Relaxed structures: Pnma GeS(100) on Pbcn AlTaO4(010)

4 cells of GeS(100) on 3 of AlTaO4(010), with [001] along [100]; the film is strained by +1.2% and −1.1% in the plane and +0.2% along its normal. The learned potential PET-MAD placed the film on the substrate, for up to three pairs of terminations. DFT then relaxed up to 6 Å on each side of the interface, with the rest of the substrate held and the rest of the film rigid, and the same atoms of each slab alone.

The interface (24 Al, 40 Ge, 96 O, 40 S and 24 Ta atoms), relaxed in r2SCAN+rVV10:
224
Lattice="4.4625 0 0 0 14.2463 0 0 0 61.44" pbc="T T F"
O 3.284 2.503 6.85
O 1.181 4.622 6.849
O 3.284 7.251 6.85
O 1.181 9.371 6.849
O 3.284 12 6.85
O 1.181 14.12 6.849
Al 0 1.188 7.211
Al 0 5.936 7.211
Al 0 10.685 7.211
Ta 2.231 3.562 8.031
Ta 2.231 8.311 8.031
Ta 2.231 13.06 8.031
O 3.498 0.291 8.392
O 0.965 2.085 8.391
O 3.498 5.04 8.392
O 0.965 6.834 8.391
O 3.498 9.789 8.392
O 0.965 11.583 8.391
O 3.224 2.721 9.769
O 1.238 4.404 9.77
O 3.224 7.47 9.769
O 1.238 9.152 9.77
O 3.224 12.219 9.769
O 1.238 13.901 9.77
Ta 4.462 1.187 10.071
Ta 4.462 5.936 10.071
Ta 4.462 10.685 10.071
Al 2.231 3.561 11.137
Al 2.231 8.31 11.137
Al 2.231 13.059 11.137
O 3.275 0.355 11.277
O 1.19 2.018 11.276
O 3.275 5.104 11.277
O 1.19 6.766 11.276
O 3.275 9.853 11.277
O 1.19 11.515 11.276
Al 2.231 1.187 12.643
O 3.27 2.737 12.555
O 1.193 4.386 12.555
Al 2.231 5.936 12.643
O 3.27 7.486 12.555
O 1.193 9.135 12.555
Al 2.231 10.685 12.643
O 3.27 12.235 12.555
O 1.193 13.883 12.555
Ta 0 3.562 13.806
Ta 0 8.31 13.806
Ta 0 13.059 13.806
O 3.242 0.387 14.02
O 1.221 1.987 14.02
O 3.242 5.136 14.02
O 1.221 6.736 14.02
O 3.242 9.885 14.02
O 1.221 11.485 14.02
O 3.452 2.762 15.434
O 1.01 4.362 15.434
O 3.452 7.51 15.434
O 1.01 9.11 15.434
O 3.452 12.259 15.434
O 1.01 13.859 15.434
Ta 2.231 1.187 15.648
Ta 2.231 5.936 15.648
Ta 2.231 10.685 15.648
Al 0 3.562 16.811
Al 0 8.31 16.811
Al 0 13.059 16.811
O 3.424 0.363 16.899
O 1.039 2.011 16.899
O 3.424 5.112 16.899
O 1.039 6.76 16.899
O 3.424 9.861 16.899
O 1.039 11.509 16.899
O 3.424 2.737 18.185
O 1.039 4.386 18.185
O 3.424 7.486 18.185
O 1.039 9.135 18.185
O 3.424 12.235 18.185
O 1.039 13.883 18.185
Al 0 1.187 18.272
Al 0 5.936 18.272
Al 0 10.685 18.272
Ta 2.231 3.562 19.436
Ta 2.231 8.31 19.436
Ta 2.231 13.059 19.436
O 3.452 0.387 19.65
O 1.01 1.987 19.65
O 3.452 5.136 19.65
O 1.01 6.736 19.65
O 3.452 9.885 19.65
O 1.01 11.485 19.65
O 3.242 2.762 21.063
O 1.221 4.362 21.063
O 3.242 7.51 21.063
O 1.221 9.11 21.063
O 3.242 12.259 21.063
O 1.221 13.859 21.063
Ta 0 1.187 21.277
Ta 0 5.936 21.277
Ta 0 10.685 21.277
Al 2.231 3.562 22.441
Al 2.231 8.31 22.441
Al 2.231 13.059 22.441
O 3.27 0.363 22.528
O 1.193 2.011 22.528
O 3.27 5.112 22.528
O 1.193 6.76 22.528
O 3.27 9.861 22.528
O 1.193 11.509 22.528
O 3.264 2.728 23.799
O 1.192 4.392 23.8
O 3.281 7.487 23.82
O 1.187 9.132 23.821
O 3.277 12.239 23.819
O 1.185 13.883 23.816
Al 2.216 1.188 23.93
Al 2.236 5.941 23.932
Al 2.238 10.682 23.906
Ta 4.458 3.562 25.012
Ta 0.008 8.297 25.064
Ta 4.432 13.107 25.062
O 3.205 0.365 25.298
O 1.216 2.005 25.292
O 3.239 5.114 25.285
O 1.247 6.763 25.301
O 3.232 9.855 25.277
O 1.239 11.507 25.274
O 3.481 2.681 26.669
O 0.959 4.437 26.666
O 3.513 7.443 26.74
O 0.923 9.189 26.749
O 3.534 12.18 26.692
O 0.922 13.934 26.745
Ta 2.184 10.724 26.887
Ta 2.184 1.197 27.022
Ta 2.248 5.926 27.002
Al 4.451 3.564 27.874
Al 4.449 8.295 28.036
Al 4.42 13.013 28.032
O 1.252 11.727 28.141
O 3.253 0.169 28.19
O 1.156 2.242 28.209
O 3.275 4.875 28.213
O 1.218 6.957 28.169
O 3.249 9.723 28.219
Ge 2.417 10.087 30.076
S 3.783 12.146 30.395
S 4.011 8.271 30.569
Ge 2.159 13.93 30.553
Ge 2.311 6.459 30.759
Ge 2.269 3.155 30.919
S 3.835 1.357 31.032
S 3.995 4.804 31.199
S 1.722 10.24 32.842
Ge 0.107 11.911 33.033
S 1.661 13.709 32.951
S 1.784 6.714 33.126
Ge 0.192 8.506 33.133
S 1.679 3.037 33.24
Ge 0.041 1.225 33.368
Ge 0.162 4.907 33.514
Ge 3.35 3.078 35.964
Ge 3.35 6.64 35.964
Ge 3.35 10.201 35.964
Ge 3.35 13.763 35.964
S 1.753 1.301 36.261
S 1.753 4.862 36.261
S 1.753 8.424 36.261
S 1.753 11.986 36.261
S 3.973 3.081 38.328
S 3.973 6.642 38.328
S 3.973 10.204 38.328
S 3.973 13.765 38.328
Ge 1.131 1.297 38.623
Ge 1.131 4.858 38.623
Ge 1.131 8.42 38.623
Ge 1.131 11.981 38.623
Ge 2.26 3.111 41.235
Ge 2.26 6.673 41.235
Ge 2.26 10.234 41.235
Ge 2.26 13.796 41.235
S 3.864 1.328 41.529
S 3.864 4.889 41.529
S 3.864 8.451 41.529
S 3.864 12.012 41.529
S 1.636 3.105 43.594
S 1.636 6.667 43.594
S 1.636 10.229 43.594
S 1.636 13.79 43.594
Ge 0.03 1.327 43.887
Ge 0.03 4.888 43.887
Ge 0.03 8.45 43.887
Ge 0.03 12.011 43.887
Ge 3.35 3.078 46.502
Ge 3.35 6.64 46.502
Ge 3.35 10.201 46.502
Ge 3.35 13.763 46.502
S 1.753 1.301 46.799
S 1.753 4.862 46.799
S 1.753 8.424 46.799
S 1.753 11.986 46.799
S 3.973 3.081 48.866
S 3.973 6.642 48.866
S 3.973 10.204 48.866
S 3.973 13.765 48.866
Ge 1.131 1.297 49.161
Ge 1.131 4.858 49.161
Ge 1.131 8.42 49.161
Ge 1.131 11.981 49.161
Ge 2.192 3.086 51.884
Ge 2.192 6.647 51.884
Ge 2.192 10.209 51.884
Ge 2.192 13.771 51.884
S 3.798 1.303 52.194
S 3.798 4.865 52.194
S 3.798 8.426 52.194
S 3.798 11.988 52.194
S 1.552 3.086 54.214
S 1.552 6.647 54.214
S 1.552 10.209 54.214
S 1.552 13.77 54.214
Ge 4.409 1.303 54.533
Ge 4.409 4.865 54.533
Ge 4.409 8.426 54.533
Ge 4.409 11.988 54.533

The strained slab of Pnma GeS(100) alone (40 Ge and 40 S atoms), relaxed in r2SCAN+rVV10:
80
Lattice="4.4625 0 0 0 14.2463 0 0 0 38.4" pbc="T T F"
Ge 2.168 3.057 7.269
Ge 2.166 6.618 7.269
Ge 2.167 10.18 7.273
Ge 2.166 13.741 7.27
S 3.768 1.275 7.562
S 3.768 4.839 7.56
S 3.767 8.399 7.562
S 3.768 11.961 7.561
S 1.552 3.058 9.605
S 1.55 6.619 9.606
S 1.55 10.181 9.607
S 1.55 13.744 9.606
Ge 4.408 1.278 9.904
Ge 4.407 4.837 9.901
Ge 4.407 8.4 9.903
Ge 4.408 11.961 9.903
Ge 3.323 3.051 12.599
Ge 3.323 6.612 12.599
Ge 3.323 10.174 12.599
Ge 3.323 13.736 12.599
S 1.726 1.273 12.895
S 1.726 4.835 12.895
S 1.726 8.397 12.895
S 1.726 11.958 12.895
S 3.947 3.053 14.963
S 3.947 6.615 14.963
S 3.947 10.176 14.963
S 3.947 13.738 14.963
Ge 1.105 1.269 15.258
Ge 1.105 4.831 15.258
Ge 1.105 8.392 15.258
Ge 1.105 11.954 15.258
Ge 2.234 3.083 17.869
Ge 2.234 6.645 17.869
Ge 2.234 10.207 17.869
Ge 2.234 13.768 17.869
S 3.837 1.3 18.164
S 3.837 4.862 18.164
S 3.837 8.424 18.164
S 3.837 11.985 18.164
S 1.61 3.078 20.229
S 1.61 6.64 20.229
S 1.61 10.201 20.229
S 1.61 13.763 20.229
Ge 0.004 1.299 20.521
Ge 0.004 4.861 20.521
Ge 0.004 8.422 20.521
Ge 0.004 11.984 20.521
Ge 3.323 3.051 23.137
Ge 3.323 6.612 23.137
Ge 3.323 10.174 23.137
Ge 3.323 13.736 23.137
S 1.726 1.273 23.433
S 1.726 4.835 23.433
S 1.726 8.397 23.433
S 1.726 11.958 23.433
S 3.947 3.053 25.501
S 3.947 6.615 25.501
S 3.947 10.176 25.501
S 3.947 13.738 25.501
Ge 1.105 1.269 25.796
Ge 1.105 4.831 25.796
Ge 1.105 8.392 25.796
Ge 1.105 11.954 25.796
Ge 2.165 3.058 28.519
Ge 2.165 6.62 28.519
Ge 2.165 10.182 28.519
Ge 2.165 13.743 28.519
S 3.771 1.276 28.829
S 3.771 4.837 28.829
S 3.771 8.399 28.829
S 3.771 11.961 28.829
S 1.525 3.058 30.849
S 1.525 6.62 30.849
S 1.525 10.181 30.849
S 1.525 13.743 30.849
Ge 4.382 1.276 31.168
Ge 4.382 4.838 31.168
Ge 4.382 8.399 31.168
Ge 4.382 11.961 31.168
